Relaxed surfaces of Mg2GaSbO6 (R3)

Miller indices refer to the conventional cell with roughly a = 5.1 Å, c = 13.8 Å. A slab's termination, or an adsorbate's site, needn't be the most stable one. Unless it was free, the lattice is the bulk crystal's, which may come from another functional.

A (0001) slab (3 Ga, 6 Mg, 18 O and 3 Sb atoms), relaxed in r2SCAN with the first 10 atoms held:
30
Lattice="5.1128 0 0 -2.5564 4.4279 0 0 0 27.6026" pbc="T T F"
Mg 0 2.952 11.809
O 1.544 0.061 12.716
O 4.288 1.306 12.716
O 1.837 3.061 12.716
Ga 2.556 1.476 13.56
Sb 0 0 14.023
O 3.391 0.166 14.949
O 1.005 1.408 14.949
O 3.273 2.854 14.949
Mg 0 2.952 15.793
Mg 0 0 7.732
O 1.864 0.043 8.055
O 4.143 1.593 8.055
O 1.662 2.792 8.055
Ga 0 2.952 8.982
Sb 2.556 1.476 9.249
O 0.851 1.612 10.268
O -1.586 2.885 10.268
O 0.735 4.359 10.268
Mg 0 0 11.169
Mg 2.556 1.476 16.456
O -0.733 1.558 17.387
O 1.574 3.014 17.387
O -0.84 4.284 17.387
Ga 0 0 18.396
Sb 0 2.952 18.635
O 0.69 1.431 19.626
O -1.662 3.115 19.626
O 0.972 4.31 19.626
Mg 2.556 1.476 19.945

A (10-17) slab (6 Ga, 12 Mg, 36 O and 6 Sb atoms), relaxed in r2SCAN with the first 24 atoms held:
60
Lattice="5.1128 0 0 -2.5564 11.3296 0 0 0 25.9949" pbc="T T F"
O 1.732 0.654 11.055
Mg 2.556 8.492 11.208
Mg 0 10.111 11.207
O 3.391 6.648 11.304
O 4.1 1.79 11.567
Ga 2.556 4.884 12.033
O 0.717 8.235 12.018
O 1.837 3.092 12.153
Sb 0 6.42 12.216
O -1.551 9.554 12.611
O -0.825 4.692 12.873
Mg 2.556 1.2 13.025
Mg 0 2.819 13.024
O 0.835 10.686 13.121
O 1.544 5.828 13.384
O 0.717 0.944 13.835
Ga 0 8.922 13.85
O -0.719 7.13 13.97
Sb 2.556 10.458 14.033
O 3.561 2.262 14.428
O 1.732 8.73 14.69
Mg 0 5.238 14.842
Mg 2.556 6.857 14.841
O 0.835 3.394 14.938
O -1.432 8.562 7.291
O 0.93 9.712 7.648
Mg 2.624 0.045 7.998
O 0.746 0.021 8.368
Ga -0.051 7.955 8.437
Sb 2.61 9.507 8.548
O -0.533 6.15 8.584
O 3.511 1.473 8.966
O 1.724 7.81 9.257
Mg 2.803 6.158 9.423
O 0.858 2.673 9.498
Mg -0.009 4.468 9.463
O -1.006 8.989 9.862
Ga 0.001 0.865 10.009
O 3.243 4.203 10.138
O 1.821 10.36 10.301
Sb 2.549 2.366 10.398
O 1.038 5.489 10.849
O -1.044 9.855 15.226
Ga 0.011 1.658 15.605
O 3.311 4.983 15.745
Sb 2.555 3.127 15.948
O 1.884 11.145 15.871
O 0.986 6.375 16.205
O 1.699 1.391 16.483
Mg 0.018 10.953 16.455
Mg 2.363 9.223 16.564
O 3.395 7.572 16.836
O 4.155 2.562 17.005
Ga 2.522 5.789 17.532
O 0.556 9.185 17.478
O 1.82 4.003 17.626
Sb 0.05 7.298 17.642
Mg -0.064 3.972 17.949
O -0.897 5.671 18.365
O 1.511 6.815 18.773
